Relaxed surfaces of MgZnSe2 (Pna21)

Miller indices refer to the conventional cell with roughly a = 7.1 Å, b = 8.2 Å, c = 6.7 Å. A slab's termination, or an adsorbate's site, needn't be the most stable one. Unless it was free, the lattice is the bulk crystal's, which may come from another functional.

A (010) slab (8 Mg, 16 Se and 8 Zn atoms), relaxed in r2SCAN:
32
Lattice="6.7011 0 0 0 7.1093 0 0 0 28.8511" pbc="T T F"
Se 5.965 6.558 7.027
Se 2.463 3.957 7.133
Zn 0.244 4.528 7.722
Mg 3.598 6.121 7.681
Mg 6.658 0.624 9.177
Zn 3.283 3 9.202
Se 5.778 3.042 9.238
Se 2.547 0.633 9.345
Se 2.531 4.193 11.258
Mg 6.648 4.169 11.388
Zn 3.319 6.539 11.36
Se 5.788 6.592 11.353
Se 2.424 0.523 13.356
Zn 6.662 0.559 13.376
Mg 3.301 2.933 13.367
Se 5.876 2.896 13.479
Se 5.876 6.451 15.372
Se 2.424 4.078 15.495
Zn 6.662 4.114 15.475
Mg 3.301 6.487 15.484
Mg 6.648 0.614 17.463
Zn 3.319 2.984 17.491
Se 5.788 3.037 17.498
Se 2.531 0.638 17.593
Se 2.547 4.187 19.506
Zn 3.283 6.555 19.649
Se 5.778 6.597 19.613
Mg 6.658 4.178 19.674
Zn 0.244 0.974 21.129
Mg 3.598 2.566 21.17
Se 2.463 0.403 21.718
Se 5.965 3.004 21.824

A (010) slab (8 Mg, 16 Se and 8 Zn atoms), relaxed in r2SCAN:
32
Lattice="6.7011 0 0 0 7.1093 0 0 0 28.8426" pbc="T T F"
Se 2.481 0.439 7.04
Se 5.983 3.028 7.115
Mg 3.576 2.591 7.645
Zn 0.28 0.958 7.716
Zn 6.651 4.12 9.174
Mg 3.283 6.497 9.211
Se 5.887 6.492 9.214
Se 2.432 4.083 9.349
Se 5.781 3.04 11.243
Se 2.531 0.641 11.367
Mg 6.644 0.619 11.354
Zn 3.316 2.987 11.371
Se 2.524 4.202 13.351
Mg 6.646 4.17 13.381
Zn 3.305 6.543 13.365
Se 5.766 6.577 13.466
Se 2.416 0.532 15.377
Zn 6.656 0.566 15.477
Mg 3.295 2.94 15.461
Se 5.875 2.907 15.492
Zn 6.666 4.122 17.471
Mg 3.293 6.491 17.488
Se 5.882 6.468 17.475
Se 2.43 4.069 17.6
Se 5.782 3.026 19.494
Se 2.536 0.617 19.628
Mg 6.634 0.612 19.632
Zn 3.301 2.989 19.668
Zn 3.631 6.151 21.126
Mg 0.225 4.518 21.198
Se 2.633 4.082 21.728
Se 5.832 6.67 21.803

A (110) slab (8 Mg, 16 Se and 8 Zn atoms), relaxed in r2SCAN with the first 13 atoms held:
32
Lattice="6.7011 0 0 0 10.8791 0 0 0 24.2921" pbc="T T F"
Se 5.924 2.605 10.318
Mg 3.346 2.678 10.293
Mg 6.696 8.925 11.228
Se 2.574 8.89 11.298
Zn 3.358 6.586 11.679
Se 5.82 6.567 11.751
Se 2.469 1.817 12.55
Zn 0.008 1.891 12.541
Zn 3.358 10.459 13.032
Se 5.82 10.533 13.023
Se 2.469 5.783 13.822
Zn 0.008 5.764 13.894
Se 5.924 3.46 14.275
Se 2.567 8.166 7.066
Se 5.891 5.802 7.537
Zn 0.337 7.855 7.749
Zn 3.656 6.348 8.089
Se 2.571 1.267 8.322
Se 5.924 9.708 8.889
Mg 3.288 9.787 8.915
Zn 0.392 0.934 9.035
Mg 6.679 5.039 9.836
Se 2.578 5.115 9.881
Mg 3.335 3.425 14.391
Mg 3.677 7.484 15.226
Mg 6.639 9.555 15.335
Se 2.565 9.761 15.272
Se 6.042 7.128 15.805
Mg 0.291 2.223 16.237
Zn 3.712 0.663 16.499
Se 2.672 2.767 16.754
Se 5.897 0.222 17.231

A (100) slab (8 Mg, 16 Se and 8 Zn atoms), relaxed in r2SCAN:
32
Lattice="6.7011 0 0 0 8.2349 0 0 0 26.2782" pbc="T T F"
Se 6.034 3.046 6.998
Se 5.88 7.268 7.086
Mg 3.68 3.064 7.698
Zn 3.69 7.23 7.848
Zn 6.577 1.047 8.254
Mg 6.618 5.148 8.311
Se 2.425 0.969 8.368
Se 2.535 5.205 8.478
Se 5.858 1.085 10.667
Mg 3.28 1.015 10.813
Zn 3.309 5.145 10.847
Se 5.767 5.089 10.782
Se 2.394 3.144 11.924
Zn 6.625 3.074 11.889
Mg 6.617 7.217 11.937
Se 2.497 7.135 12.041
Se 5.848 3.018 14.237
Mg 3.267 3.1 14.341
Zn 3.274 7.191 14.39
Se 5.745 7.262 14.354
Zn 6.659 1.027 15.432
Se 2.417 0.971 15.496
Mg 6.631 5.132 15.465
Se 2.508 5.202 15.611
Se 5.886 1.088 17.801
Se 5.776 5.086 17.91
Mg 3.267 1.03 17.968
Zn 3.227 5.165 18.024
Zn 0.34 3.112 18.43
Mg 0.33 7.181 18.58
Se 2.529 3.15 19.192
Se 2.683 7.164 19.281

A (210) slab (16 Mg, 32 Se and 16 Zn atoms), relaxed in r2SCAN with the first 24 atoms held:
64
Lattice="6.7011 0 0 0 17.9386 0 0 0 26.9321" pbc="T T F"
Mg 3.346 13.885 11.249
Se 5.924 13.939 11.193
Zn 0.008 16.251 11.521
Se 2.469 16.291 11.458
Zn 3.358 3.05 12.106
Se 5.82 3.123 12.12
Se 2.469 5.329 12.318
Zn 0.008 5.403 12.332
Zn 3.358 10.14 12.917
Se 5.82 10.1 12.98
Se 2.574 12.452 13.245
Mg 6.696 12.506 13.189
Se 5.924 17.128 13.688
Mg 3.346 17.206 13.687
Mg 6.696 1.625 14.015
Se 2.574 1.703 14.013
Mg 3.346 6.325 14.512
Se 5.924 6.379 14.457
Se 2.469 8.731 14.721
Zn 0.008 8.691 14.784
Zn 3.358 13.428 15.37
Se 5.82 13.501 15.384
Se 2.469 15.707 15.581
Zn 0.008 15.781 15.596
Se 6.042 14.218 7.029
Se 2.665 16.946 7.364
Mg 3.68 14.675 7.63
Se 6.011 3.48 7.826
Mg 0.315 16.325 7.912
Se 2.512 6.016 8.098
Mg 3.615 3.807 8.441
Zn 0.309 5.433 8.71
Se 5.892 10.6 8.672
Se 2.462 12.912 9.028
Zn 6.607 12.894 8.995
Zn 3.683 10.87 9.351
Zn 3.333 17.667 9.578
Se 5.821 17.655 9.713
Mg 6.687 2.141 9.879
Se 2.579 2.06 9.986
Mg 3.32 6.823 10.363
Se 5.924 6.769 10.431
Mg 6.666 9.256 10.68
Se 2.563 9.273 10.756
Se 5.81 2.534 16.238
Zn 3.318 2.497 16.251
Se 2.579 4.877 16.493
Mg 6.684 4.95 16.512
Se 5.911 9.562 16.943
Mg 3.311 9.622 17.011
Mg 6.664 12 17.336
Se 2.566 12.09 17.278
Zn 0.331 0.931 17.522
Se 5.908 16.752 17.733
Mg 3.278 16.799 17.822
Se 2.538 1.274 18.177
Zn 3.626 6.294 18.159
Zn 0.274 7.872 18.321
Se 5.868 5.837 18.758
Se 2.516 8.216 18.983
Zn 3.675 13.431 18.983
Mg 0.309 15.002 19.254
Se 5.868 12.819 19.599
Se 2.687 15.384 19.863

A (320) slab (20 Mg, 40 Se and 20 Zn atoms), relaxed in r2SCAN:
80
Lattice="6.7011 0 0 0 28.5041 0 0 0 22.7032" pbc="T T F"
Se 2.457 2.971 7.038
Se 2.456 24.402 7.032
Se 5.804 0.574 7.092
Se 5.784 7.61 7.137
Se 5.951 14.637 7.13
Se 5.954 21.833 7.083
Se 2.589 10.234 7.187
Se 2.594 17.397 7.167
Zn 3.564 1.001 7.719
Zn 0.216 2.575 7.682
Zn 3.565 8.153 7.735
Mg 0.182 9.782 7.697
Mg 3.583 15.162 7.687
Mg 3.562 22.256 7.657
Zn 0.258 23.88 7.707
Mg 0.239 16.838 7.751
Mg 3.262 4.15 9.15
Se 5.86 4.186 9.161
Se 2.393 6.583 9.154
Zn 6.601 6.559 9.165
Se 5.859 25.414 9.247
Mg 3.254 25.502 9.176
Mg 6.606 27.894 9.207
Zn 3.267 11.266 9.287
Se 5.755 11.344 9.345
Se 2.409 13.586 9.299
Zn 6.616 13.666 9.252
Zn 3.262 18.349 9.298
Mg 6.626 20.764 9.293
Se 2.505 27.98 9.278
Se 5.754 18.336 9.415
Se 2.519 20.717 9.404
Zn 3.287 0.612 11.32
Mg 6.619 3 11.306
Se 5.852 7.61 11.308
Mg 3.258 7.688 11.297
Se 5.865 14.808 11.343
Se 2.413 17.216 11.336
Se 2.421 24.268 11.305
Zn 6.645 24.325 11.316
Se 5.763 0.56 11.367
Se 2.514 2.968 11.36
Mg 6.608 10.088 11.407
Se 2.501 10.167 11.395
Mg 3.269 14.776 11.397
Zn 6.638 17.164 11.384
Zn 3.295 21.955 11.387
Se 5.772 22.012 11.398
Se 5.87 25.563 13.3
Se 2.403 27.944 13.288
Se 5.76 4.19 13.404
Se 2.404 6.432 13.359
Zn 6.618 6.51 13.416
Se 5.855 18.3 13.425
Mg 3.275 25.516 13.411
Zn 6.613 27.932 13.405
Zn 3.266 4.11 13.452
Zn 3.25 11.217 13.538
Se 5.744 11.193 13.549
Se 2.509 13.59 13.542
Mg 3.255 18.386 13.496
Mg 6.605 20.778 13.528
Se 2.509 20.867 13.456
Mg 6.612 13.626 13.554
Mg 3.59 0.939 14.952
Mg 0.233 2.614 15.016
Mg 3.532 7.994 15.006
Zn 0.215 9.623 14.968
Zn 3.567 15.201 15.022
Zn 0.213 16.775 14.985
Zn 3.608 22.4 14.996
Mg 0.212 24.024 15.046
Se 5.944 0.379 15.536
Se 5.94 7.542 15.516
Se 2.601 3.139 15.573
Se 2.433 10.166 15.567
Se 2.453 17.202 15.611
Se 2.603 24.447 15.62
Se 5.807 14.805 15.665
Se 5.806 21.878 15.671

A (120) slab (12 Mg, 24 Se and 12 Zn atoms), relaxed in r2SCAN:
48
Lattice="6.7011 0 0 0 16.4311 0 0 0 22.795" pbc="T T F"
Se 2.628 2.111 7.035
Se 2.506 14.319 6.971
Se 2.65 6.167 7.123
Se 2.508 10.156 7.076
Mg 0.298 2.039 7.808
Mg 0.274 6.183 7.782
Zn 0.362 14.314 7.841
Zn 0.326 10.249 7.859
Zn 3.207 4.108 8.287
Zn 3.208 8.202 8.333
Mg 3.237 12.272 8.296
Mg 3.245 16.387 8.251
Se 5.866 12.296 8.42
Se 5.737 4.105 8.524
Se 5.754 8.296 8.453
Se 5.859 16.305 8.499
Se 2.376 4.058 10.656
Se 2.477 8.275 10.737
Se 2.398 16.317 10.734
Se 2.497 12.317 10.819
Zn 6.616 4.061 10.852
Mg 6.594 8.216 10.909
Mg 6.61 12.33 10.914
Zn 6.634 16.388 10.875
Mg 3.259 1.999 11.881
Mg 3.244 6.113 11.886
Zn 3.265 10.268 11.943
Zn 3.284 14.372 11.92
Se 5.848 2.012 11.975
Se 5.828 6.054 12.058
Se 5.727 10.271 12.139
Se 5.748 14.443 12.061
Se 2.403 6.033 14.342
Se 2.386 10.224 14.271
Se 2.508 14.456 14.296
Se 2.516 2.033 14.375
Mg 6.588 2.057 14.499
Zn 6.558 6.127 14.462
Zn 6.557 10.221 14.508
Mg 6.596 14.373 14.544
Zn 3.676 4.08 14.936
Zn 3.713 0.015 14.954
Mg 3.625 8.146 15.013
Mg 3.648 12.29 14.987
Se 5.858 4.173 15.719
Se 6.001 8.162 15.672
Se 5.857 0.01 15.824
Se 5.979 12.218 15.76

A (110) slab (16 Mg, 32 Se and 16 Zn atoms), relaxed in r2SCAN:
64
Lattice="6.7011 0 0 0 21.7582 0 0 0 25.573" pbc="T T F"
Se 2.485 19.018 7.043
Se 5.812 16.675 7.529
Zn 0.266 18.724 7.773
Zn 3.577 17.216 8.093
Se 2.489 1.24 8.259
Se 2.439 12.065 8.287
Se 5.943 9.557 8.822
Mg 3.229 20.656 8.863
Se 5.861 20.557 8.952
Zn 0.342 0.895 9.056
Zn 0.249 11.681 9.075
Mg 3.545 10.066 9.296
Se 2.602 5.152 9.675
Mg 6.611 15.867 9.806
Se 2.505 15.998 9.896
Mg 3.229 2.722 10.186
Mg 3.252 13.54 10.181
Se 5.846 2.567 10.328
Se 5.85 13.451 10.336
Mg 0.266 4.843 10.406
Mg 6.619 8.91 11.187
Se 2.508 19.792 11.243
Se 2.517 8.855 11.294
Mg 6.62 19.773 11.316
Zn 3.268 6.469 11.563
Se 5.745 17.396 11.716
Zn 3.276 17.492 11.714
Se 5.747 6.557 11.782
Se 2.412 1.858 12.518
Se 2.395 12.704 12.49
Zn 6.642 1.879 12.585
Zn 6.617 12.756 12.591
Zn 3.292 10.471 12.988
Zn 3.267 21.352 12.982
Se 5.762 10.492 13.055
Se 5.745 21.404 13.083
Se 2.397 5.793 13.791
Zn 6.626 16.617 13.859
Se 2.395 16.712 13.857
Zn 6.619 5.881 14.01
Se 5.868 3.495 14.279
Mg 3.269 14.335 14.257
Se 5.858 14.316 14.33
Mg 3.269 3.44 14.386
Mg 3.617 7.507 15.167
Se 2.495 9.783 15.245
Se 2.499 20.657 15.237
Mg 6.58 9.628 15.387
Mg 6.602 20.568 15.392
Se 5.855 18.11 15.677
Mg 3.261 18.241 15.767
Se 5.952 7.198 15.898
Mg 0.194 2.284 16.277
Zn 3.6 0.669 16.498
Zn 3.693 11.455 16.517
Se 2.51 13.551 16.621
Mg 6.58 13.453 16.71
Se 2.592 2.793 16.751
Se 5.79 0.285 17.286
Se 5.839 11.11 17.314
Zn 0.227 16.892 17.48
Zn 3.616 15.384 17.8
Se 2.461 17.433 18.044
Se 5.835 15.09 18.53

A (210) slab (32 Mg, 64 Se and 32 Zn atoms), relaxed in r2SCAN:
128
Lattice="6.7011 0 0 0 35.8772 0 0 0 27.7017" pbc="T T F"
Se 5.984 32.154 7.022
Se 2.606 34.875 7.384
Mg 3.63 32.61 7.659
Se 5.953 3.459 7.808
Se 5.993 21.4 7.805
Mg 0.257 34.249 7.932
Se 2.454 6 8.078
Se 2.474 23.96 8.089
Mg 3.62 21.776 8.441
Mg 3.566 3.799 8.457
Se 5.823 28.528 8.636
Zn 0.259 5.404 8.704
Se 5.815 10.619 8.7
Zn 0.278 23.347 8.703
Se 2.47 12.986 8.93
Zn 6.56 30.814 8.969
Se 2.408 30.862 9.075
Zn 3.578 10.952 9.394
Zn 3.634 28.821 9.377
Zn 0.231 12.527 9.547
Se 5.832 17.544 9.489
Zn 3.277 35.61 9.59
Se 5.762 35.571 9.738
Mg 6.595 19.954 9.82
Mg 6.635 2.119 9.854
Se 2.524 2.057 10.01
Se 2.517 20.032 9.967
Zn 3.64 17.913 10.189
Mg 3.264 6.841 10.328
Mg 3.28 24.794 10.341
Se 5.865 6.729 10.431
Se 5.881 24.699 10.405
Mg 6.624 9.194 10.649
Mg 6.629 27.184 10.625
Se 2.518 9.271 10.784
Se 2.517 27.226 10.793
Mg 3.299 13.905 11.155
Se 5.893 13.94 11.223
Se 5.856 31.847 11.171
Mg 3.27 31.85 11.313
Zn 6.632 16.318 11.403
Se 2.419 16.312 11.482
Se 2.4 34.25 11.482
Zn 6.63 34.162 11.562
Zn 3.293 3.038 12.149
Se 5.761 3.12 12.08
Zn 3.303 21.028 12.117
Se 5.772 21.043 12.055
Se 2.416 5.338 12.275
Se 2.416 23.307 12.293
Zn 6.644 23.335 12.316
Zn 6.649 5.404 12.372
Se 5.777 10.094 12.931
Se 5.767 28.03 12.919
Zn 3.307 10.136 12.97
Zn 3.306 28.069 12.986
Se 2.531 12.473 13.203
Mg 6.644 12.506 13.238
Mg 6.623 30.438 13.188
Se 2.504 30.387 13.275
Se 5.864 17.122 13.635
Mg 3.286 17.192 13.741
Mg 3.27 35.15 13.723
Se 5.855 35.059 13.714
Mg 6.637 1.638 13.961
Se 2.505 19.649 13.988
Mg 6.62 19.558 13.978
Se 2.514 1.709 14.067
Se 5.855 24.321 14.426
Mg 3.293 6.324 14.464
Se 5.882 6.358 14.499
Mg 3.272 24.27 14.514
Zn 6.658 8.695 14.731
Zn 6.657 26.639 14.715
Se 2.426 8.737 14.771
Se 2.416 26.678 14.783
Zn 3.298 13.426 15.33
Se 5.767 13.492 15.427
Zn 3.294 31.373 15.386
Se 5.767 31.401 15.408
Se 2.411 15.71 15.622
Zn 6.644 15.792 15.553
Se 2.421 33.665 15.647
Zn 6.654 33.68 15.585
Zn 3.28 20.545 16.14
Se 5.77 2.519 16.219
Se 5.751 20.458 16.22
Zn 3.281 2.513 16.298
Mg 6.621 22.858 16.389
Se 2.543 4.891 16.478
Mg 6.65 4.926 16.547
Se 2.506 22.861 16.53
Se 5.869 9.559 16.918
Se 5.868 27.481 16.909
Mg 3.273 9.637 17.053
Mg 3.278 27.524 17.076
Se 2.514 12.102 17.271
Se 2.53 30.009 17.297
Mg 6.615 11.99 17.374
Mg 6.631 29.913 17.361
Zn 0.29 0.918 17.512
Se 5.875 16.774 17.692
Se 5.867 34.676 17.735
Mg 3.285 16.712 17.848
Mg 3.244 34.754 17.882
Se 2.411 19.137 17.964
Zn 6.627 19.098 18.112
Se 2.481 1.286 18.213
Zn 3.582 6.303 18.155
Zn 0.227 7.878 18.308
Zn 0.284 25.887 18.325
Se 5.759 23.846 18.627
Zn 3.209 23.894 18.733
Se 5.821 5.845 18.771
Se 2.465 8.211 19.002
Zn 3.609 13.426 18.998
Zn 3.628 31.361 18.999
Se 2.473 26.179 19.065
Mg 0.215 15.031 19.244
Mg 0.269 32.932 19.261
Se 5.804 12.831 19.624
Se 5.825 30.748 19.613
Mg 3.608 20.459 19.77
Se 2.602 15.372 19.894
Se 2.642 33.307 19.897
Mg 0.279 22.098 20.043
Se 5.957 19.833 20.318
Se 2.633 22.554 20.679
